Relaxed crystal structures

Tl2SiTe3 (Pnma), relaxed in r2SCAN+rVV10:
{"group": "Pnma", "cell": {"a": 12.89, "b": 4.145, "c": 14.876}, "sites": [["Tl", "4c", 0.1632, 0.25, 0.4921], ["Tl", "4c", 0.5268, 0.25, 0.6688], ["Si", "4c", 0.2457, 0.25, 0.189], ["Te", "4c", 0.1379, 0.25, 0.0522], ["Te", "4c", 0.3043, 0.25, 0.79], ["Te", "4c", 0.4334, 0.25, 0.1528]]}

Tl2SiTe3 (Pnma), relaxed in vdW-DF-cx:
{"group": "Pnma", "cell": {"a": 12.631, "b": 4.159, "c": 14.695}, "sites": [["Tl", "4c", 0.1663, 0.25, 0.4939], ["Tl", "4c", 0.53, 0.25, 0.6701], ["Si", "4c", 0.2442, 0.25, 0.1915], ["Te", "4c", 0.1322, 0.25, 0.0524], ["Te", "4c", 0.3077, 0.25, 0.7945], ["Te", "4c", 0.4372, 0.25, 0.1519]]}

Tl2SiTe3 (P21/c), relaxed in r2SCAN+rVV10:
{"group": "P2_1/c", "cell": {"a": 11.3, "b": 8.567, "c": 8.436, "beta": 107.95}, "sites": [["Tl", "4e", 0.1591, 0.508, 0.0656], ["Tl", "4e", 0.4749, 0.4728, 0.2251], ["Si", "4e", 0.1631, 0.0039, 0.0692], ["Te", "4e", -0.0015, 0.1581, 0.8416], ["Te", "4e", 0.3041, 0.8355, 0.9604], ["Te", "4e", 0.2857, 0.1771, 0.2999]]}

Tl3ScSi2Te6 (P-31c), relaxed in r2SCAN+rVV10:
{"group": "P-31c", "cell": {"a": 7.489, "c": 16.712}, "sites": [["Sc", "2c", "1/3", "2/3", 0.25], ["Tl", "2d", "2/3", "1/3", 0.25], ["Tl", "4f", "1/3", "2/3", 0.9771], ["Si", "4e", 0, 0, 0.1802], ["Te", "12i", 0.2868, 0.3469, 0.1358]]}

Tl2SrPbSi2Te6 (P-31c), relaxed in r2SCAN+rVV10:
{"group": "P-31c", "cell": {"a": 7.629, "c": 17.051}, "sites": [["Sr", "2c", "1/3", "2/3", 0.25], ["Pb", "2d", "2/3", "1/3", 0.25], ["Tl", "4f", "1/3", "2/3", -0.0009], ["Si", "4e", 0, 0, 0.1806], ["Te", "12i", 0.3145, 0.3096, 0.1331]]}

Tl3AlSi2Te6 (P-31c), relaxed in r2SCAN+rVV10:
{"group": "P-31c", "cell": {"a": 7.365, "c": 16.888}, "sites": [["Al", "2c", "1/3", "2/3", 0.25], ["Tl", "2d", "2/3", "1/3", 0.25], ["Tl", "4f", "1/3", "2/3", 0.9766], ["Si", "4e", 0, 0, 0.1809], ["Te", "12i", 0.2906, 0.3566, 0.1389]]}

Si2Te (Cmcm), relaxed in r2SCAN+rVV10:
{"group": "Cmcm", "cell": {"a": 3.975, "b": 20.417, "c": 3.83}, "sites": [["Si", "4c", 0, 0.0336, 0.25], ["Si", "4c", 0, 0.5973, 0.25], ["Te", "4c", 0, 0.322, 0.25]]}

Tl2SiTe2Se (P21/c), relaxed in r2SCAN+rVV10:
{"group": "P2_1/c", "cell": {"a": 10.913, "b": 8.563, "c": 8.32, "beta": 106.14}, "sites": [["Tl", "4e", 0.156, 0.5176, 0.0552], ["Tl", "4e", 0.4853, 0.4583, 0.2181], ["Si", "4e", 0.1513, 0.0086, 0.0575], ["Se", "4e", 0.9957, 0.1432, 0.8533], ["Te", "4e", 0.3026, 0.8416, 0.9498], ["Te", "4e", 0.2732, 0.183, 0.2847]]}

Tl4Si2Te5Se (P21), relaxed in r2SCAN+rVV10:
{"group": "P2_1", "cell": {"a": 11.1, "b": 8.572, "c": 8.392, "beta": 107.09}, "sites": [["Tl", "2a", 0.16, 0.513, 0.8037], ["Tl", "2a", 0.8453, 0.4891, 0.6807], ["Tl", "2a", 0.4783, 0.4667, 0.977], ["Tl", "2a", 0.5198, 0.5345, 0.5328], ["Si", "2a", 0.1566, 0.0028, 0.8167], ["Si", "2a", 0.843, 0.9912, 0.6899], ["Se", "2a", 0.9973, 0.1363, 0.6136], ["Te", "2a", 0.0021, 0.835, 0.9185], ["Te", "2a", 0.3027, 0.8398, 0.7034], ["Te", "2a", 0.6962, 0.1637, 0.7914], ["Te", "2a", 0.2815, 0.1778, 0.043], ["Te", "2a", 0.7221, 0.8192, 0.4587]]}

Tl4Si2Te5Se (P-1), relaxed in r2SCAN+rVV10:
{"group": "P-1", "cell": {"a": 11.098, "b": 8.576, "c": 8.378, "alpha": 90.93, "beta": 106.78, "gamma": 90.16}, "sites": [["Tl", "2i", 0.1581, 0.5182, 0.0635], ["Tl", "2i", 0.1578, 0.9921, 0.5568], ["Tl", "2i", 0.4779, 0.4655, 0.2203], ["Tl", "2i", 0.4835, 0.0391, 0.7212], ["Si", "2i", 0.15, 0.0078, 0.0584], ["Si", "2i", 0.1644, 0.4954, 0.5662], ["Se", "2i", 0.9964, 0.1419, 0.8554], ["Te", "2i", 0.2983, 0.8429, 0.9501], ["Te", "2i", 0.2774, 0.1809, 0.287], ["Te", "2i", 0.9978, 0.3408, 0.3398], ["Te", "2i", 0.3099, 0.6651, 0.4587], ["Te", "2i", 0.2807, 0.3209, 0.794]]}

Tl4Si2Te5Se (C2), relaxed in r2SCAN+rVV10:
{"group": "C2", "cell": {"a": 13.618, "b": 8.15, "c": 7.919, "beta": 106.04}, "sites": [["Tl", "4c", 0.1172, 0, 0.6793], ["Tl", "4c", 0.1199, 0.4494, 0.6588], ["Si", "4c", 0.1195, 0.7107, 0.0888], ["Te", "2a", 0, 0.4655, 0], ["Te", "4c", 0.1932, 0.7245, 0.4111], ["Te", "4c", 0.2447, 0.2181, 0.07], ["Se", "2a", 0, 0.9198, 0]]}

Tl4Si2Te5Se (P-1), relaxed in r2SCAN+rVV10:
{"group": "P-1", "cell": {"a": 11.982, "b": 8.534, "c": 8.325, "alpha": 90.08, "beta": 117.62, "gamma": 89.97}, "sites": [["Tl", "2i", 0.1644, 0.4922, 0.1104], ["Tl", "2i", 0.1674, 1.0061, 0.6173], ["Tl", "2i", 0.4829, 0.567, 0.2641], ["Tl", "2i", 0.4935, -0.0359, 0.7818], ["Si", "2i", 0.1639, -0.0103, 0.1008], ["Si", "2i", 0.1644, 0.506, 0.609], ["Te", "2i", 1.0013, 0.159, 0.8411], ["Se", "2i", 0.2685, 0.8293, 1.0028], ["Te", "2i", 0.3147, 0.1577, 0.3627], ["Te", "2i", 1.0041, 0.34, 0.3434], ["Te", "2i", 0.2899, 0.6797, 0.5132], ["Te", "2i", 0.312, 0.3397, 0.8726]]}

Tl4Si2Te5Se (P-1), relaxed in r2SCAN+rVV10:
{"group": "P-1", "cell": {"a": 11.758, "b": 8.555, "c": 8.401, "alpha": 90.95, "beta": 115.32, "gamma": 89.13}, "sites": [["Tl", "2i", 0.1574, 0.4835, 0.0915], ["Tl", "2i", 0.1572, 0.0065, 0.598], ["Tl", "2i", 0.4753, 0.528, 0.2523], ["Tl", "2i", 0.4807, 0.9671, 0.7572], ["Si", "2i", 0.15, 0.993, 0.0892], ["Si", "2i", 0.1645, 0.5035, 0.5952], ["Se", "2i", 0.0032, 0.1421, 0.859], ["Te", "2i", 0.279, 0.8202, 0.9876], ["Te", "2i", 0.2963, 0.1586, 0.3432], ["Te", "2i", 0.0016, 0.3409, 0.3417], ["Te", "2i", 0.2824, 0.6777, 0.4838], ["Te", "2i", 0.3081, 0.333, 0.8457]]}

Tl2SiTe3 (P-1), relaxed in r2SCAN+rVV10:
{"group": "P-1", "cell": {"a": 7.495, "b": 7.875, "c": 8.025, "alpha": 98.33, "beta": 111.56, "gamma": 98.25}, "sites": [["Tl", "2i", 0.2358, 0.7218, 0.4517], ["Tl", "2i", 0.2105, 0.5744, 0.881], ["Si", "2i", 0.2431, 0.0763, 0.1198], ["Te", "2i", 0.9613, 0.019, 0.2261], ["Te", "2i", 0.4007, 0.3936, 0.2284], ["Te", "2i", 0.4817, 0.8856, 0.2299]]}
